Relaxed structures from a DFT study of interstitial B at the coincidence interface of B20 CoSi(001) with O-terminated α-quartz SiO2(0001)

They can include metastable forms and reference structures, such as a clean host or a free molecule. Learned potentials proposed many of the starting structures, and made any amorphous part.

A periodic cell (BCo64Si64), relaxed in r2SCAN:
129
Lattice="0 8.7648 8.7648 8.7648 0 8.7648 8.7648 8.7648 0" pbc="T T T"
Co 0.64 0.639 0.647
Co 5.02 5.014 0.642
Co 8.117 7.211 1.544
Co 3.746 2.83 1.565
Co 1.558 3.746 2.838
Co 10.313 8.125 2.835
Co 5.919 8.152 2.764
Co 5.924 3.743 2.854
Si 5.06 5.872 2.871
Si 9.452 10.274 2.882
Si 3.718 3.717 3.725
Co 7.232 5.914 3.724
Si 8.083 8.082 3.671
Co 7.207 10.317 3.737
Co 2.831 1.558 3.754
Co 2.847 5.924 3.75
Si 5.799 7.433 4.83
Co 5.014 0.635 5.027
Co 0.635 5.02 5.021
Co 9.459 5.01 5.003
Co 9.387 9.389 5.024
Co 4.995 9.46 5.018
Si 5.872 2.864 5.068
Co 5.139 5.139 5.146
Si 10.277 7.256 5.063
Si 10.266 11.639 5.069
Si 7.433 4.823 5.808
Co 3.743 2.846 5.931
Co 8.152 2.757 5.926
Si 2.864 5.06 5.88
Co 3.716 7.232 5.921
Co 8.079 7.195 5.93
Co 12.503 7.211 5.935
Si 11.634 9.448 5.891
Si 7.243 9.479 5.893
Co 8.123 11.596 5.935
B 6.343 6.344 6.349
Co 5.914 3.715 7.239
Co 10.317 3.73 7.215
Si 9.479 5.885 7.25
Co 1.536 8.117 7.218
Co 5.923 8.079 7.202
Co 10.299 8.11 7.205
Co 14.687 8.116 7.213
Co 5.928 12.503 7.218
Co 10.309 12.501 7.215
Si 5.055 10.277 7.263
Si 9.44 10.263 7.254
Si 13.825 10.262 7.258
Si 9.42 14.64 7.255
Si 4.824 5.8 7.44
Co 7.211 1.536 8.124
Si 8.082 3.663 8.09
Co 7.194 5.923 8.086
Co 11.596 5.927 8.13
Si 3.664 8.083 8.089
Si 8.087 8.087 8.094
Si 12.452 8.073 8.075
Co 2.828 10.313 8.132
Co 7.198 10.299 8.118
Co 11.581 10.296 8.119
Si 12.432 12.415 8.112
Si 8.068 12.452 8.081
Co 7.206 14.687 8.123
Co 2.757 5.919 8.159
Co 9.389 5.016 9.394
Si 10.263 7.247 9.448
Si 14.641 7.248 9.427
Co 5.017 9.387 9.397
Co 9.398 9.398 9.405
Co 13.773 9.401 9.397
Si 10.256 11.628 9.447
Co 9.39 13.773 9.408
Si 10.274 2.875 9.46
Co 5.011 4.995 9.467
Si 5.885 7.242 9.486
Si 5.883 11.634 9.455
Si 14.649 11.621 9.459
Si 10.25 16.031 9.463
Co 8.125 2.827 10.32
Si 7.256 5.055 10.285
Si 11.639 5.062 10.274
Co 3.73 7.207 10.324
Co 8.11 7.198 10.306
Co 12.501 7.208 10.316
Si 7.247 9.44 10.271
Si 11.628 9.44 10.263
Si 2.875 9.452 10.281
Si 16.031 9.455 10.258
Co 8.111 11.581 10.303
Co 12.486 11.589 10.318
Si 7.251 13.825 10.269
Si 11.616 13.823 10.297
Si 9.448 5.883 11.641
Co 5.928 8.123 11.604
Co 10.296 8.111 11.588
Si 5.062 10.266 11.646
Si 9.44 10.255 11.635
Si 13.823 10.289 11.623
Co 10.311 12.486 11.596
Co 14.697 12.498 11.603
Si 9.452 14.649 11.629
Si 13.827 14.652 11.658
Si 12.415 8.105 12.439
Si 8.105 12.432 12.423
Co 7.211 5.928 12.51
Si 8.073 8.068 12.459
Co 7.208 10.309 12.508
Co 11.589 10.311 12.493
Si 12.458 12.458 12.466
Si 16.844 12.459 12.464
Co 11.595 14.697 12.505
Si 12.457 16.844 12.466
Si 10.262 7.25 13.832
Co 9.401 9.389 13.78
Si 10.289 11.616 13.831
Si 14.653 11.651 13.834
Co 13.783 13.782 13.79
Si 14.646 16.016 13.834
Si 7.248 9.419 14.648
Co 8.116 7.206 14.695
Si 11.621 9.452 14.656
Co 12.498 11.595 14.704
Si 11.651 13.827 14.66
Si 16.016 13.827 14.653
Si 9.455 10.25 16.038
Si 13.827 14.646 16.023
Si 16.836 16.836 16.844
Si 12.459 12.457 16.851

A periodic cell (BCo64Si64), relaxed in r2SCAN:
129
Lattice="0 8.7648 8.7648 8.7648 0 8.7648 8.7648 8.7648 0" pbc="T T T"
Co 0.695 0.672 0.642
Co 5.079 5.062 0.647
Co 3.791 2.869 1.543
Co 8.186 7.253 1.565
Co 1.593 3.809 2.764
Co 5.988 3.783 2.835
Co 5.997 8.169 2.838
Si 5.127 5.932 2.882
Co 10.364 8.166 2.854
Si 9.5 10.295 2.871
Co 2.907 1.572 3.723
Si 3.758 3.74 3.671
Co 2.882 5.974 3.737
Si 8.157 8.14 3.725
Co 7.27 5.98 3.754
Co 7.286 10.347 3.75
Si 10.239 11.855 4.83
Co 5.134 0.668 5.003
Co 5.061 5.047 5.024
Co 0.67 5.117 5.018
Co 9.453 5.058 5.027
Co 5.074 9.443 5.021
Si 5.952 2.914 5.063
Si 5.941 7.296 5.069
Si 10.312 7.286 5.068
Co 9.578 9.561 5.146
Si 11.872 9.246 5.807
Co 3.754 2.852 5.93
Co 8.178 2.869 5.935
Si 2.917 5.137 5.893
Si 7.309 5.106 5.891
Co 12.591 7.179 5.926
Co 3.797 7.254 5.935
Co 8.182 7.269 5.932
Si 7.303 9.483 5.88
Co 8.155 11.655 5.921
B 10.783 10.766 6.351
Co 5.974 3.768 7.205
Co 10.362 3.774 7.213
Co 10.354 8.138 7.239
Co 1.603 8.161 7.218
Co 5.983 8.158 7.215
Co 14.756 8.152 7.214
Si 13.919 10.308 7.25
Co 5.975 12.539 7.218
Co 10.362 12.502 7.202
Si 5.115 5.921 7.254
Si 9.5 5.92 7.258
Si 5.094 10.299 7.256
Si 9.495 14.7 7.263
Si 9.262 10.222 7.439
Co 7.271 1.585 8.13
Si 8.127 3.731 8.075
Co 2.873 5.957 8.118
Co 7.255 5.954 8.119
Co 11.65 5.958 8.124
Si 3.743 8.11 8.081
Si 8.106 8.073 8.112
Si 12.521 8.086 8.09
Co 2.881 10.345 8.123
Co 11.634 10.345 8.087
Si 8.103 12.506 8.089
Si 12.526 12.509 8.094
Co 7.267 14.736 8.132
Co 7.196 10.341 8.159
Si 10.315 2.906 9.427
Co 5.072 5.056 9.405
Co 9.447 5.059 9.397
Si 5.93 7.286 9.447
Co 5.064 9.431 9.408
Co 13.829 9.439 9.394
Si 14.703 11.669 9.448
Co 9.456 13.809 9.397
Si 10.324 7.279 9.459
Si 14.713 7.298 9.46
Co 9.45 9.418 9.466
Si 5.925 11.689 9.463
Si 10.325 11.665 9.487
Si 10.322 16.057 9.455
Co 8.175 2.866 10.316
Si 7.303 5.098 10.263
Si 11.706 5.113 10.258
Co 3.786 7.239 10.303
Co 8.16 7.247 10.318
Co 12.564 7.25 10.32
Si 2.925 9.483 10.269
Si 7.291 9.481 10.296
Si 11.696 9.478 10.285
Si 16.078 9.485 10.273
Co 8.169 11.63 10.324
Co 12.55 11.62 10.307
Si 7.314 13.875 10.281
Si 11.686 13.863 10.271
Si 9.498 5.947 11.623
Co 5.986 8.143 11.596
Co 10.371 8.155 11.603
Si 5.127 10.307 11.628
Si 13.887 10.306 11.642
Co 10.367 12.545 11.604
Co 14.735 12.534 11.588
Si 9.501 14.689 11.646
Si 13.879 14.678 11.635
Si 9.501 10.31 11.658
Si 16.854 12.527 12.439
Si 12.544 16.854 12.422
Co 7.264 5.969 12.493
Si 8.133 8.116 12.466
Si 12.519 8.117 12.464
Co 7.27 10.355 12.505
Co 11.65 10.351 12.511
Si 8.131 12.502 12.466
Si 12.513 12.491 12.459
Co 11.647 14.731 12.508
Si 10.327 7.308 13.834
Co 9.457 9.44 13.79
Si 10.32 11.674 13.834
Si 14.701 11.673 13.833
Co 13.84 13.812 13.78
Si 14.728 16.039 13.831
Si 11.688 13.842 14.648
Co 8.172 7.253 14.704
Si 7.325 9.484 14.66
Si 11.691 9.485 14.653
Co 12.555 11.629 14.695
Si 16.061 13.875 14.656
Si 9.501 10.304 16.023
Si 13.895 14.673 16.038
Si 12.511 12.494 16.844
Si 16.898 16.879 16.851

A periodic cell (BCo81O84Si116), relaxed in r2SCAN with the first 53 atoms held:
282
Lattice="8.7644 0 0 -4.3822 17.5288 0 0.4487 0.4788 22.386" pbc="T T T"
Si 4.961 2.106 0.055
Si 5.24 7.024 0.192
Co 1.742 8.999 0.379
Si 0.798 11.449 0.407
Si 0.875 2.585 0.453
Si -3.545 15.672 0.505
Si 0.904 15.664 0.513
Co 1.72 0.313 0.612
Co 6.08 4.742 0.554
Co 1.71 4.808 0.555
Si 0.775 6.864 0.585
Co 6.117 9.206 0.722
Co 1.696 13.531 0.729
Co 6.09 0.322 0.773
Co -2.66 13.545 0.801
Si -0.496 4.602 1.247
Si 8.269 0.207 1.279
Si -0.508 8.976 1.32
Si 3.877 13.313 1.329
Si 3.868 0.141 1.441
Co 3.057 2.437 1.383
Si 3.843 4.599 1.356
Co -1.408 6.84 1.446
Co 3.075 6.915 1.446
Si 3.875 9.056 1.356
Co -1.292 11.284 1.366
Si -0.504 13.457 1.439
Co 7.423 2.461 1.516
Co 2.893 11.208 1.535
Co -1.381 15.606 1.588
Co 3.031 15.618 1.562
Si 5.923 9.866 20.24
Si 1.779 1.91 20.289
Si 1.935 6.838 20.293
Si 1.665 12.05 20.29
Si -2.712 14.77 20.303
Si 1.408 17.558 20.334
Si 5.902 5.007 20.362
O 5.599 11.293 20.96
O 2.257 5.487 21.055
O 2.32 0.68 21.152
O 5.605 1.396 21.216
O 0.958 2.953 21.24
O -2.026 13.551 21.185
O 5.63 6.295 21.336
O 5.339 15.816 21.296
O 1.158 16.252 21.252
O 1.503 8 21.426
O 6.083 8.739 21.401
O 1.635 10.843 21.438
O 1.351 13.187 21.415
O 6.093 3.86 21.544
Si -2.283 12.115 22.076
Si 6.035 3.795 2.649
Co 0.836 1.567 2.684
Co 5.192 1.591 2.734
Si 1.705 3.801 2.686
Co 0.836 5.946 2.708
Co 5.182 5.957 2.681
Si 1.687 8.203 2.691
Si 6.038 8.176 2.728
Co 0.754 10.288 2.697
Co 5.196 10.341 2.793
Si -2.734 12.515 2.781
Si 1.661 12.567 2.795
Co 0.805 14.726 2.844
Co 5.153 14.71 2.785
Si -2.721 16.944 2.784
Si 1.689 16.942 2.814
Si -1.331 5.954 3.522
Si 3.062 5.981 3.538
Si -1.357 10.36 3.547
Si 3.051 1.588 3.553
Si 7.442 1.588 3.568
Co -0.408 3.727 3.591
Co 3.934 3.717 3.597
Co -0.446 8.102 3.617
Co 3.936 8.123 3.635
Si 3.042 10.36 3.588
Si -1.35 14.736 3.649
Si 3.041 14.735 3.638
Co -0.46 12.485 3.677
Co 3.913 12.484 3.692
Co -0.448 16.876 3.7
Co 3.945 16.886 3.677
Co 6.126 4.634 4.849
Co 1.74 0.275 4.937
Si 0.869 2.4 4.941
Si 5.258 2.401 4.936
Co 1.747 4.639 4.866
Si 0.877 6.784 4.924
Si 5.252 6.772 4.913
Co 1.73 9.036 4.887
Co 6.098 9.026 4.898
Co 6.132 0.267 4.95
Si 0.853 11.168 4.968
Si 5.24 11.176 4.997
Co -2.66 13.412 4.952
Co 1.732 13.404 4.974
Si -3.533 15.562 5.018
Si 0.868 15.568 5.037
Si -0.496 4.599 5.719
Si 3.883 4.594 5.715
Si -0.532 8.983 5.741
Si 3.87 0.222 5.832
Si 8.255 0.21 5.826
Co 3.014 2.438 5.81
Co 7.399 2.452 5.801
Co -1.377 6.821 5.759
Co 3.012 6.834 5.79
Si 3.865 8.98 5.772
Co -1.385 11.222 5.847
Si -0.512 13.371 5.819
Si 3.863 13.362 5.833
Co 2.967 11.228 5.858
Co -1.389 15.637 5.872
Co 2.998 15.626 5.884
Co 5.203 5.912 7.046
Co 0.786 1.54 7.102
Co 5.216 1.546 7.092
Si 1.682 3.742 7.102
Si 6.108 3.765 7.12
Co 0.842 5.908 7.062
Si 1.698 8.127 7.136
Si 6.061 8.146 7.096
Co 0.811 10.241 7.067
Co 5.161 10.289 7.119
Co 0.819 14.697 7.141
Si -2.727 12.546 7.21
Co 5.152 14.717 7.161
Si -2.72 16.925 7.229
Si 1.697 16.971 7.302
Si 1.647 12.494 7.351
Co 3.942 3.742 7.897
Co -0.424 3.757 7.937
Si 3.045 5.949 7.921
Si -1.284 5.983 7.909
Co -0.445 8.083 7.93
Si 2.993 10.29 7.937
Si -1.353 14.681 7.902
Si 7.419 1.547 7.983
Si 3.11 1.584 7.991
Co 3.907 8.064 8.047
Si -1.247 10.416 8.034
Co 3.898 12.488 8.028
Co -0.538 12.569 8.028
Si 2.946 14.677 7.961
Co -0.438 16.876 8.135
Co 3.907 16.916 8.149
Co 1.724 0.402 9.241
B 5.245 2.843 9.248
Co 6.168 4.702 9.185
Co 6.145 9.048 9.174
Co 1.74 4.601 9.271
Si 5.325 6.797 9.315
Co -2.722 13.397 9.348
Si 0.842 6.779 9.41
Co 1.771 8.905 9.387
Co 0.691 11.096 9.438
Co 1.715 16.029 9.428
Si 0.781 2.431 9.538
Si 5.248 11.125 9.452
Co 5.367 0.87 9.615
Co 1.845 13.333 9.601
Si -2.736 15.721 9.732
Co 3.932 14.985 9.847
Co 7.182 2.61 9.915
Si 4.047 4.69 9.923
Co -0.52 14.985 9.937
Co 3.341 2.504 10.027
Si -0.492 9.097 9.985
Co 2.93 11.078 9.979
Co -1.304 6.966 10.116
Si 4.022 9.033 10.144
Si -0.499 4.672 10.162
Co 2.988 6.667 10.22
Si 3.188 17.685 10.21
Si -0.764 12.656 10.366
Si -0.869 17.432 10.491
Si 4.061 12.919 10.586
Si 1.693 14.77 11.277
Si 1.901 5.097 11.414
Si 1.583 10.005 11.406
Si 5.729 2.037 11.463
O 4.036 8.06 11.569
O 3.806 17.635 11.764
O 0.221 4.935 11.887
O -1.145 12.23 11.932
O 4.292 2.688 12.016
O 7.138 6.781 11.977
O 0.183 14.995 12.001
O -1.125 17.192 12.133
O 0.122 9.975 12.207
O 4.276 12.742 12.216
O 2.564 14.717 12.666
O 2.547 4.476 12.768
O 2.476 9.707 12.766
O 6.517 1.791 12.883
Si -0.681 5.962 12.927
Si -0.559 11.203 13.039
Si 7.9 0.944 13.127
Si 3.606 8.597 13.068
Si -0.451 16.061 13.084
Si 3.662 3.446 13.326
Si 3.663 13.733 13.334
O 0.365 1.906 13.575
O 0.459 6.824 13.678
O 4.843 9.279 13.807
O 0.527 12.02 13.908
O 4.825 14.651 13.933
O 7.357 4.972 13.973
O 3.006 7.398 13.967
O -1.621 10.481 13.992
O 0.671 16.795 13.961
O 4.794 4.269 14.092
O -1.422 15.235 14.061
O 2.925 2.349 14.23
O 3.198 17.476 14.357
O 2.993 12.834 14.488
Si 1.439 2.024 14.796
Si 1.629 7.053 14.763
Si 6.029 9.67 14.816
Si 6.138 4.562 14.943
Si -2.664 14.638 14.902
Si 1.622 12.233 15.076
Si 1.809 17.06 15.072
O 1.498 0.598 15.519
O 6.576 8.312 15.516
O -2.391 13.141 15.466
O 1.85 5.718 15.624
O 6.538 3.223 15.739
O 1.216 8.282 15.722
O 1.979 10.817 15.747
O 1.063 3.2 15.839
O 5.834 5.787 15.948
O 2.103 15.69 15.862
O 5.684 0.72 16.049
O 5.512 10.67 15.974
O 1.042 13.274 16.175
O -2.994 15.559 16.173
Si 6.122 7.219 16.632
Si 1.485 9.576 16.642
Si 5.878 12.107 16.619
Si 1.434 4.545 16.658
Si -3.021 17.069 16.722
Si 6.017 2.118 16.803
Si 1.475 14.65 16.921
O 4.746 7.703 17.329
O 4.523 12.614 17.332
O 0.104 9.989 17.37
O 4.698 2.686 17.529
O 0.106 4.956 17.479
O 4.343 17.253 17.508
O 2.698 4.371 17.642
O 0.161 15.317 17.563
O -1.716 17.254 17.648
O 7.297 7.062 17.733
O 2.633 9.266 17.722
O -1.685 11.931 17.699
O 7.201 1.881 17.869
O 2.607 14.329 18.03
Si 3.827 8.451 18.424
Si -0.632 10.949 18.435
Si 3.785 3.569 18.529
Si -0.532 6.002 18.534
Si -0.67 16.359 18.485
Si 8.166 0.801 18.589
Si 3.783 13.357 18.557
O 0.706 1.547 19.132
O 0.346 17.436 19.128
O 4.733 9.518 19.233
O 0.464 11.84 19.233
O 4.746 4.624 19.325
O 0.655 6.787 19.281
O 4.907 14.186 19.34
O 3.208 7.389 19.453
O -1.43 9.997 19.471
O 3.061 12.255 19.519
O -1.497 15.437 19.51
O 3.048 2.63 19.581
O 7.296 5.2 19.587
O 2.912 17.577 19.725

A periodic cell (BCo81O84Si116), relaxed in r2SCAN with the first 53 atoms held:
282
Lattice="8.7644 0 0 -4.3822 17.5288 0 0.4487 0.4788 22.386" pbc="T T T"
Si 4.961 2.106 0.055
Si 5.24 7.024 0.192
Co 1.742 8.999 0.379
Si 0.798 11.449 0.407
Si 0.875 2.585 0.453
Si -3.545 15.672 0.505
Si 0.904 15.664 0.513
Co 1.72 0.313 0.612
Co 6.08 4.742 0.554
Co 1.71 4.808 0.555
Si 0.775 6.864 0.585
Co 6.117 9.206 0.722
Co 1.696 13.531 0.729
Co 6.09 0.322 0.773
Co -2.66 13.545 0.801
Si -0.496 4.602 1.247
Si 8.269 0.207 1.279
Si -0.508 8.976 1.32
Si 3.877 13.313 1.329
Si 3.868 0.141 1.441
Co 3.057 2.437 1.383
Si 3.843 4.599 1.356
Co -1.408 6.84 1.446
Co 3.075 6.915 1.446
Si 3.875 9.056 1.356
Co -1.292 11.284 1.366
Si -0.504 13.457 1.439
Co 7.423 2.461 1.516
Co 2.893 11.208 1.535
Co -1.381 15.606 1.588
Co 3.031 15.618 1.562
Si 5.923 9.866 20.24
Si 1.779 1.91 20.289
Si 1.935 6.838 20.293
Si 1.665 12.05 20.29
Si -2.712 14.77 20.303
Si 1.408 17.558 20.334
Si 5.902 5.007 20.362
O 5.599 11.293 20.96
O 2.257 5.487 21.055
O 2.32 0.68 21.152
O 5.605 1.396 21.216
O 0.958 2.953 21.24
O -2.026 13.551 21.185
O 5.63 6.295 21.336
O 5.339 15.816 21.296
O 1.158 16.252 21.252
O 1.503 8 21.426
O 6.083 8.739 21.401
O 1.635 10.843 21.438
O 1.351 13.187 21.415
O 6.093 3.86 21.544
Si -2.283 12.115 22.076
Co 0.84 1.569 2.684
Co 5.193 1.591 2.737
Si 1.709 3.8 2.691
Si 6.035 3.793 2.656
Co 0.837 5.942 2.711
Co 5.181 5.951 2.688
Si 1.687 8.197 2.695
Si 6.037 8.17 2.729
Co 0.755 10.283 2.695
Co 5.196 10.335 2.792
Si -2.734 12.509 2.776
Si 1.659 12.561 2.79
Co 0.807 14.724 2.834
Co 5.156 14.708 2.778
Si -2.718 16.946 2.779
Si 1.691 16.943 2.81
Si -1.334 5.949 3.527
Si 3.063 5.975 3.544
Si -1.356 10.35 3.544
Si 3.056 1.591 3.559
Si 7.447 1.591 3.566
Co -0.404 3.728 3.597
Co 3.934 3.714 3.609
Co -0.445 8.094 3.62
Co 3.937 8.114 3.64
Si 3.042 10.35 3.587
Si -1.348 14.73 3.639
Si 3.045 14.726 3.624
Co -0.459 12.475 3.667
Co 3.915 12.473 3.684
Co -0.444 16.879 3.693
Co 3.951 16.886 3.666
Co 1.746 0.279 4.929
Co 6.141 0.266 4.939
Si 5.257 2.397 4.949
Co 1.758 4.634 4.879
Co 6.125 4.624 4.863
Si 0.878 6.775 4.931
Si 5.249 6.76 4.923
Co 1.729 9.027 4.891
Co 6.098 9.017 4.9
Co -2.656 13.403 4.945
Si 0.884 2.406 4.95
Si 0.857 11.16 4.965
Si 5.242 11.166 4.992
Co 1.74 13.393 4.959
Si -3.531 15.556 5.001
Si 0.87 15.562 5.016
Si -0.5 4.597 5.725
Si 3.887 4.571 5.747
Si -0.531 8.977 5.743
Si 3.871 0.224 5.825
Si 8.267 0.206 5.807
Co 3.024 2.423 5.849
Co 7.402 2.458 5.79
Co -1.38 6.816 5.767
Co 3.012 6.822 5.807
Si 3.864 8.972 5.773
Co -1.381 11.214 5.842
Si 3.871 13.348 5.819
Si -0.505 13.354 5.799
Co -1.391 15.631 5.838
Co 2.97 11.22 5.857
Co 3.007 15.607 5.851
Co 0.788 1.538 7.097
Co 5.236 1.511 7.096
Si 1.7 3.735 7.131
Co 0.835 5.896 7.073
Co 5.195 5.9 7.066
Si 1.692 8.123 7.142
Si 6.053 8.14 7.098
Co 0.813 10.241 7.072
Co 5.161 10.284 7.116
Co 0.827 14.667 7.097
Co 5.158 14.703 7.144
Si 6.094 3.719 7.184
Si -2.723 12.528 7.202
Si -2.701 16.934 7.213
Si 1.713 16.936 7.257
Si 1.655 12.484 7.367
Si -1.374 14.653 7.837
Si 7.407 1.52 7.93
Co 3.949 3.735 7.942
Co -0.429 3.775 7.946
Si 3.04 5.937 7.94
Si 7.463 5.989 7.918
Co -0.451 8.084 7.934
Si 2.996 10.287 7.938
Si 2.953 14.645 7.918
Co 3.897 8.065 8.046
Si -1.248 10.412 8.028
Co 3.907 12.481 8.023
Co -0.529 12.569 8.033
Si 3.2 1.571 8.115
Co -0.442 16.815 8.067
Co 3.916 16.915 8.095
Co 1.643 0.408 9.238
Co 6.163 4.729 9.205
Co 6.139 9.048 9.171
Co 1.702 4.625 9.287
Si 5.306 6.804 9.329
Co -2.703 13.361 9.344
Si 0.829 6.798 9.425
Co 1.77 8.912 9.393
Co 1.892 16.05 9.422
Si 0.724 2.444 9.491
Co 0.687 11.092 9.455
Si 5.248 11.119 9.452
Co 1.874 13.344 9.626
Si -2.672 15.732 9.714
Co 5.173 0.872 9.771
Co 7.147 2.632 9.795
Co -0.524 14.854 9.839
Co 4.041 14.939 9.758
Si 4.031 4.688 9.929
Si -0.499 9.109 9.985
Co 2.931 11.082 9.979
B 0.218 16.633 9.962
Co 3.028 2.505 10.146
Co -1.32 6.993 10.126
Si 4.018 9.032 10.146
Si 7.607 0.272 10.157
Si -0.521 4.721 10.162
Co 2.975 6.677 10.226
Si -0.805 12.557 10.377
Si 4.064 12.92 10.588
Si 3.155 0.309 10.833
Si 1.64 14.83 11.291
Si 5.715 2.238 11.433
Si 1.876 5.12 11.43
Si 1.579 10.014 11.416
O 4.038 8.072 11.576
O 3.782 17.738 11.735
O 0.181 4.943 11.887
O 4.317 2.948 12.024
O 7.122 6.814 11.986
O -1.177 12.188 11.955
O 0.16 15.074 12.069
O 0.134 9.959 12.243
O 4.275 12.765 12.218
O -1.39 17.209 12.358
O 2.57 14.758 12.644
O 6.525 1.948 12.838
O 2.496 4.586 12.837
O 2.502 9.746 12.763
Si -0.709 5.98 12.935
Si 7.864 1.039 13.1
Si 3.61 8.616 13.073
Si -0.557 11.186 13.067
Si -0.515 16.091 13.163
Si 3.657 13.769 13.323
Si 3.632 3.568 13.373
O 0.353 1.957 13.577
O 0.44 6.825 13.691
O 4.854 9.275 13.82
O 0.524 12.03 13.914
O 4.831 14.673 13.926
O 7.309 4.998 13.972
O 2.989 7.423 13.963
O -1.607 10.473 14.037
O 0.611 16.888 13.98
O 2.913 2.389 14.189
O 4.727 4.36 14.216
O -1.393 15.198 14.165
O 3.136 17.559 14.314
O 2.983 12.872 14.477
Si 1.44 2.048 14.785
Si 1.618 7.071 14.764
Si 6.03 9.663 14.842
Si -2.69 14.636 14.939
Si 6.128 4.588 14.989
Si 1.623 12.257 15.076
Si 1.78 17.109 15.068
O 1.511 0.614 15.499
O 6.583 8.306 15.536
O -2.433 13.135 15.49
O 1.852 5.744 15.636
O 6.542 3.225 15.736
O 1.209 8.309 15.714
O 1.08 3.216 15.847
O 1.988 10.844 15.753
O 2.087 15.72 15.825
O 5.882 5.785 16.035
O 5.5 10.655 16.001
O 5.68 0.737 16.092
O 1.041 13.299 16.173
O -3.045 15.572 16.193
Si 1.48 9.6 16.639
Si 5.854 12.097 16.64
Si 1.423 4.571 16.664
Si 6.129 7.241 16.675
Si -3.038 17.095 16.712
Si 6.007 2.146 16.821
Si 1.475 14.684 16.902
O 4.734 7.726 17.331
O 4.496 12.606 17.34
O 0.095 10.014 17.357
O 4.676 2.728 17.514
O 0.079 4.988 17.457
O 4.317 17.312 17.475
O 0.162 15.347 17.55
O -1.736 17.262 17.649
O 2.668 4.402 17.675
O 2.617 9.279 17.73
O -1.706 11.938 17.72
O 7.289 7.113 17.794
O 7.175 1.927 17.909
O 2.613 14.365 18.01
Si 3.815 8.467 18.429
Si -0.639 10.956 18.439
Si 3.768 3.591 18.536
Si -0.54 6.016 18.543
Si -0.681 16.372 18.483
Si 8.152 0.829 18.589
Si 3.771 13.378 18.553
O 0.701 1.553 19.135
O 0.334 17.445 19.136
O 4.724 9.529 19.239
O 0.459 11.84 19.238
O 4.738 4.636 19.333
O 0.658 6.784 19.285
O 4.905 14.195 19.337
O 3.205 7.396 19.455
O -1.43 9.992 19.471
O 3.051 12.277 19.516
O -1.498 15.436 19.503
O 3.048 2.631 19.581
O 7.295 5.193 19.587
O 2.909 17.578 19.716
